Relaxed point defects in AgSbTe (Pnma)

Each is one defect in a periodic cell, named by the atoms that it adds and removes. Nearby atoms may have rearranged, and its site needn't be the most stable one. Unless it was free, the lattice is the bulk crystal's, which may come from another functional.

One Ag vacancy (Ag15Sb16Te16), relaxed in r2SCAN:
47
Lattice="0 9.1259 -6.5309 0 0 -13.0617 -13.4185 18.2517 -13.0617" pbc="T T T"
Te -11.292 21.428 -27.037
Ag -11.096 23.841 -25.747
Te -9.035 19.392 -24.099
Sb -13 19.392 -23.858
Sb -13.112 23.939 -23.767
Ag -4.408 14.825 -23.359
Ag -9.011 17.194 -22.44
Te -4.514 12.554 -21.775
Te -11.188 17.09 -20.648
Te -11.188 21.695 -20.648
Sb -6.982 12.541 -20.464
Sb -6.981 17.124 -20.505
Ag -11.096 24.069 -19.216
Ag -11.11 19.392 -19.098
Sb -6.483 10.267 -18.651
Sb -6.49 14.848 -18.687
Te -2.124 10.267 -18.511
Te -8.949 14.849 -17.362
Te -8.928 19.392 -17.333
Sb -13.176 19.392 -17.21
Sb -13.112 23.971 -17.236
Ag -4.366 10.267 -16.817
Ag -4.408 14.834 -16.828
Ag -9.011 12.465 -15.91
Ag -9.143 17.099 -15.729
Sb -0.203 8.038 -15.49
Sb -0.221 3.44 -15.417
Te -4.497 7.981 -15.257
Te -4.497 12.552 -15.257
Sb -6.981 12.535 -13.975
Te -11.292 17.357 -13.976
Sb -6.982 17.118 -13.934
Ag -2.241 7.987 -13.582
Ag -2.29 3.421 -13.545
Sb -6.484 10.267 -12.153
Sb -6.49 14.811 -12.156
Te -2.173 5.716 -11.994
Te -2.212 10.267 -12.004
Te -8.949 14.81 -10.831
Ag -4.419 10.267 -10.272
Ag -9.143 12.56 -9.198
Sb -0.203 3.369 -8.959
Sb -0.221 7.967 -8.886
Te -4.514 7.979 -8.713
Ag -2.241 3.42 -7.052
Ag -2.29 7.986 -7.014
Te -2.173 5.692 -5.463
